Relaxed crystal structures

La4Te3 (I-43d), relaxed in r2SCAN+rVV10:
{"group": "I-43d", "cell": {"a": 9.591}, "sites": [["La", "16c", 0.0713, 0.0713, 0.0713], ["Te", "12a", 0.375, 0, 0.25]]}

La32RuTe23 (I-4), relaxed in r2SCAN+rVV10:
{"group": "I-4", "cell": {"a": 13.522, "c": 19.284}, "sites": [["Ru", "2a", 0, 0, 0], ["La", "8g", 0.1689, 0.8936, 0.978], ["La", "8g", 0.6959, 0.8748, 0.2251], ["La", "8g", 0.1966, 0.8711, 0.4745], ["La", "8g", 0.6974, 0.8786, 0.725], ["La", "8g", 0.9462, 0.8785, 0.8445], ["La", "8g", 0.4478, 0.8742, 0.0976], ["La", "8g", 0.9459, 0.8748, 0.3484], ["La", "8g", 0.4489, 0.8752, 0.5973], ["Te", "2b", 0, 0, 0.5], ["Te", "2c", 0, 0.5, 0.25], ["Te", "2d", 0, 0.5, 0.75], ["Te", "8g", 0.2484, 0.248, 0.8751], ["Te", "8g", 0.0635, 0.6872, 0.9362], ["Te", "8g", 0.5631, 0.6884, 0.1851], ["Te", "8g", 0.0611, 0.6871, 0.4368], ["Te", "8g", 0.5665, 0.6901, 0.6875]]}

La32PdTe23 (I-4), no spin, relaxed in r2SCAN+rVV10:
{"group": "I-4", "cell": {"a": 13.525, "c": 19.234}, "sites": [["Pd", "2a", 0, 0, 0], ["La", "8g", 0.182, 0.8858, 0.9764], ["La", "8g", 0.6962, 0.8748, 0.2241], ["La", "8g", 0.1976, 0.873, 0.4738], ["La", "8g", 0.6973, 0.8771, 0.7243], ["La", "8g", 0.9468, 0.8763, 0.846], ["La", "8g", 0.4466, 0.8755, 0.0983], ["La", "8g", 0.9465, 0.8747, 0.3482], ["La", "8g", 0.448, 0.8761, 0.5974], ["Te", "2b", 0, 0, 0.5], ["Te", "2c", 0, 0.5, 0.25], ["Te", "2d", 0, 0.5, 0.75], ["Te", "8g", 0.2495, 0.2486, 0.8753], ["Te", "8g", 0.0633, 0.6882, 0.9369], ["Te", "8g", 0.5626, 0.6879, 0.186], ["Te", "8g", 0.064, 0.6867, 0.4376], ["Te", "8g", 0.5643, 0.689, 0.6872]]}

La32CTe23 (I-4), relaxed in r2SCAN+rVV10:
{"group": "I-4", "cell": {"a": 13.503, "c": 19.144}, "sites": [["C", "2a", 0, 0, 0], ["La", "8g", 0.1644, 0.8989, 0.9799], ["La", "8g", 0.6961, 0.8763, 0.2252], ["La", "8g", 0.196, 0.8716, 0.4735], ["La", "8g", 0.6983, 0.8781, 0.7259], ["La", "8g", 0.9456, 0.878, 0.8491], ["La", "8g", 0.4467, 0.876, 0.0971], ["La", "8g", 0.9456, 0.875, 0.3477], ["La", "8g", 0.4494, 0.8735, 0.5962], ["Te", "2b", 0, 0, 0.5], ["Te", "2c", 0, 0.5, 0.25], ["Te", "2d", 0, 0.5, 0.75], ["Te", "8g", 0.2491, 0.249, 0.8757], ["Te", "8g", 0.0647, 0.691, 0.9365], ["Te", "8g", 0.5635, 0.6879, 0.1879], ["Te", "8g", 0.0605, 0.6872, 0.4364], ["Te", "8g", 0.5664, 0.689, 0.6859]]}

La32CTe23 (I-4), relaxed in r2SCAN:
{"group": "I-4", "cell": {"a": 13.575, "c": 19.25}, "sites": [["C", "2a", 0, 0, 0], ["La", "8g", 0.1631, 0.8996, 0.9798], ["La", "8g", 0.6958, 0.8764, 0.2253], ["La", "8g", 0.1956, 0.8713, 0.4734], ["La", "8g", 0.698, 0.8781, 0.7258], ["La", "8g", 0.9453, 0.8778, 0.8485], ["La", "8g", 0.4466, 0.8759, 0.0969], ["La", "8g", 0.9452, 0.8751, 0.3476], ["La", "8g", 0.4495, 0.8732, 0.596], ["Te", "2b", 0, 0, 0.5], ["Te", "2c", 0, 0.5, 0.25], ["Te", "2d", 0, 0.5, 0.75], ["Te", "8g", 0.2491, 0.249, 0.8756], ["Te", "8g", 0.0645, 0.6913, 0.9364], ["Te", "8g", 0.5637, 0.688, 0.1877], ["Te", "8g", 0.0594, 0.6874, 0.4363], ["Te", "8g", 0.5664, 0.6889, 0.6859]]}

La32BTe23 (I-4), relaxed in r2SCAN+rVV10:
{"group": "I-4", "cell": {"a": 13.518, "c": 19.153}, "sites": [["B", "2a", 0, 0, 0], ["La", "8g", 0.1723, 0.8922, 0.978], ["La", "8g", 0.6963, 0.8758, 0.2244], ["La", "8g", 0.1965, 0.872, 0.4732], ["La", "8g", 0.6977, 0.8776, 0.7251], ["La", "8g", 0.9461, 0.8782, 0.8507], ["La", "8g", 0.4466, 0.8753, 0.0976], ["La", "8g", 0.9459, 0.8746, 0.3481], ["La", "8g", 0.4487, 0.8749, 0.597], ["Te", "2b", 0, 0, 0.5], ["Te", "2c", 0, 0.5, 0.25], ["Te", "2d", 0, 0.5, 0.75], ["Te", "8g", 0.2495, 0.2489, 0.8753], ["Te", "8g", 0.0639, 0.6891, 0.937], ["Te", "8g", 0.563, 0.6875, 0.1882], ["Te", "8g", 0.0611, 0.6874, 0.4369], ["Te", "8g", 0.5651, 0.689, 0.6865]]}

La32NTe23 (I-4), relaxed in r2SCAN+rVV10:
{"group": "I-4", "cell": {"a": 13.489, "c": 19.151}, "sites": [["N", "2a", 0, 0, 0], ["La", "8g", 0.1609, 0.9018, 0.9811], ["La", "8g", 0.6958, 0.8761, 0.2256], ["La", "8g", 0.1962, 0.8713, 0.4737], ["La", "8g", 0.6985, 0.8778, 0.7261], ["La", "8g", 0.9456, 0.8773, 0.8468], ["La", "8g", 0.4466, 0.8764, 0.0969], ["La", "8g", 0.9456, 0.875, 0.3475], ["La", "8g", 0.4496, 0.8727, 0.5958], ["Te", "2b", 0, 0, 0.5], ["Te", "2c", 0, 0.5, 0.25], ["Te", "2d", 0, 0.5, 0.75], ["Te", "8g", 0.2488, 0.2489, 0.876], ["Te", "8g", 0.0651, 0.6922, 0.9362], ["Te", "8g", 0.5632, 0.6883, 0.1872], ["Te", "8g", 0.0606, 0.6869, 0.4362], ["Te", "8g", 0.5667, 0.6888, 0.6853]]}

La32CTe23 (I-4), no spin, relaxed in r2SCAN+rVV10:
{"group": "I-4", "cell": {"a": 13.503, "c": 19.144}, "sites": [["La", "8g", 0.0506, 0.3735, 0.0962], ["La", "8g", 0.0533, 0.376, 0.5971], ["La", "8g", 0.0544, 0.875, 0.3478], ["La", "8g", 0.0544, 0.878, 0.8491], ["La", "8g", 0.1011, 0.8356, 0.0201], ["La", "8g", 0.1219, 0.3017, 0.2741], ["La", "8g", 0.1237, 0.3039, 0.7747], ["La", "8g", 0.1284, 0.804, 0.5265], ["C", "2a", 0, 0, 0], ["Te", "2b", 0, 0, 0.5], ["Te", "2c", 0, 0.5, 0.25], ["Te", "2d", 0, 0.5, 0.75], ["Te", "8g", 0.0605, 0.3128, 0.4364], ["Te", "8g", 0.0635, 0.8121, 0.6879], ["Te", "8g", 0.0647, 0.309, 0.9365], ["Te", "8g", 0.0664, 0.811, 0.1859], ["Te", "8g", 0.249, 0.2491, 0.1243]]}

La31YCTe23 (P1), relaxed in r2SCAN+rVV10:
{"group": "P1", "cell": {"a": 13.453, "b": 13.504, "c": 13.547, "alpha": 59.74, "beta": 60.2, "gamma": 89.91}, "sites": [["C", "1a", -0.0178, -0.0122, 0.0373], ["Y", "1a", 0.1048, 0.0325, 0.6765], ["La", "1a", 0.1763, 0.9225, 0.9626], ["La", "1a", 0.8555, 0.1204, 0.9628], ["La", "1a", 0.874, 0.8129, 0.046], ["La", "1a", 0.0796, 0.1462, 0.0472], ["La", "1a", 0.4714, 0.6501, 0.4502], ["La", "1a", 0.0787, 0.9, 0.4502], ["La", "1a", 0.1009, 0.5251, 0.5518], ["La", "1a", 0.3505, 0.9204, 0.5461], ["La", "1a", 0.7227, 0.3977, 0.9462], ["La", "1a", 0.3289, 0.6577, 0.9461], ["La", "1a", 0.3456, 0.2777, 0.0525], ["La", "1a", 0.6015, 0.67, 0.0542], ["La", "1a", 0.9732, 0.1527, 0.4502], ["La", "1a", 0.5741, 0.3946, 0.452], ["La", "1a", 0.6015, 0.0277, 0.5492], ["La", "1a", 0.8509, 0.4208, 0.5487], ["La", "1a", 0.2029, 0.2702, 0.7022], ["La", "1a", 0.729, 0.9033, 0.3008], ["La", "1a", 0.969, 0.7964, 0.3005], ["La", "1a", 0.3496, 0.7777, 0.1942], ["La", "1a", 0.4564, 0.0271, 0.1943], ["La", "1a", 0.9731, 0.6495, 0.8048], ["La", "1a", 0.2213, 0.5456, 0.8048], ["La", "1a", 0.599, 0.527, 0.6957], ["La", "1a", 0.7079, 0.7777, 0.698], ["La", "1a", 0.2218, 0.4021, 0.3044], ["La", "1a", 0.4745, 0.2942, 0.3024], ["La", "1a", 0.8524, 0.2785, 0.1937], ["La", "1a", 0.9549, 0.5319, 0.1903], ["La", "1a", 0.467, 0.1457, 0.8076], ["La", "1a", 0.7235, 0.0445, 0.8076], ["Te", "1a", 0.4999, 0.5017, -0.001], ["Te", "1a", 0.7495, 0.2494, 0.5005], ["Te", "1a", 0.2493, 0.7484, 0.4993], ["Te", "1a", 0.3733, 0.3739, 0.7515], ["Te", "1a", 0.881, 0.8779, 0.7517], ["Te", "1a", 0.1236, 0.6273, 0.2486], ["Te", "1a", 0.6279, 0.125, 0.2476], ["Te", "1a", 0.1258, 0.7622, 0.8686], ["Te", "1a", 0.9987, 0.3717, 0.8748], ["Te", "1a", 0.6259, 0.8719, 0.1275], ["Te", "1a", 0.2458, 0.0007, 0.128], ["Te", "1a", 0.3743, 0.4977, 0.3775], ["Te", "1a", 0.2501, 0.1255, 0.3741], ["Te", "1a", 0.8766, 0.6244, 0.6232], ["Te", "1a", 0.5005, 0.7506, 0.6251], ["Te", "1a", 0.6243, 0.2495, 0.8719], ["Te", "1a", 0.5033, 0.8771, 0.8727], ["Te", "1a", 0.1244, 0.3774, 0.1258], ["Te", "1a", 0.7494, 0.4979, 0.1265], ["Te", "1a", 0.8772, 0.0027, 0.3755], ["Te", "1a", 0.7473, 0.6208, 0.3749], ["Te", "1a", 0.3678, 0.116, 0.6288], ["Te", "1a", 1.0007, 0.2433, 0.6317]]}
